Relaxed structures: BaHSeI

In BaHSeI, a fraction x of the I atoms was replaced by Br. Every composition used one cell of 16 atoms with 4 of these sites, and the atoms and the lattice relaxed.

BaHSeI (Cmc21), relaxed in r2SCAN (VASP):
{"group": "Cmc2_1", "cell": {"a": 5.452, "b": 9.436, "c": 11.152}, "sites": [["Ba", "4a", 0, 0.1668, 0.0115], ["H", "4a", 0, 0.5, 0.3073], ["I", "4a", 0, 0.1666, 0.6855], ["Se", "4a", 0, 0.4998, 0.4384]]}

BaHSeI (Cmc21), relaxed in PBEsol (Quantum ESPRESSO):
{"group": "Cmc2_1", "cell": {"a": 5.386, "b": 9.327, "c": 10.837}, "sites": [["Ba", "4a", 0, 0.3333, 0.5133], ["H", "4a", 0, 0, 0.3032], ["I", "4a", 0, "1/3", 0.1863], ["Se", "4a", 0, 0, 0.9397]]}

Ba4H4Se4I3Br (Cm), relaxed in PBEsol (Quantum ESPRESSO):
{"group": "Cm", "cell": {"a": 22.942, "b": 5.419, "c": 9.252, "beta": 113.51}, "sites": [["Ba", "2a", 0.002, 0, 0.3348], ["Ba", "2a", 0.2342, 0.5, 0.4091], ["Ba", "2a", 0.2417, 0, 0.9071], ["Ba", "2a", 0.4884, 0, 0.8178], ["Br", "2a", 0.1594, 0, 0.5003], ["H", "2a", 0.1008, 0, 0.0792], ["H", "2a", 0.1052, 0.5, 0.6255], ["H", "2a", 0.3431, 0, 0.3485], ["H", "2a", 0.3512, 0.5, 0.8402], ["I", "2a", 0.155, 0.5, 0.9853], ["I", "2a", 0.4041, 0.5, 0.5607], ["I", "2a", 0.4092, 0, 0.0857], ["Se", "2a", 0.0307, 0, 0.0236], ["Se", "2a", 0.0356, 0.5, 0.5329], ["Se", "2a", 0.2728, 0, 0.279], ["Se", "2a", 0.2812, 0.5, 0.7851]]}

BaHSeBr (Cmc21), relaxed in r2SCAN (VASP):
{"group": "Cmc2_1", "cell": {"a": 5.435, "b": 9.407, "c": 9.627}, "sites": [["Ba", "4a", 0, 0.1667, 0.0331], ["Br", "4a", 0, 0.1666, 0.6876], ["H", "4a", 0, 0.4999, 0.785], ["Se", "4a", 0, 0.4998, 0.4369]]}

BaHSeBr (Cmc21), relaxed in PBEsol (Quantum ESPRESSO):
{"group": "Cmc2_1", "cell": {"a": 5.378, "b": 9.307, "c": 9.33}, "sites": [["Ba", "4a", 0, 0.3332, 0.5367], ["Br", "4a", 0, 0.3333, 0.1881], ["H", "4a", 0, 0.0002, 0.2797], ["Se", "4a", 0, 0.0003, 0.9381]]}
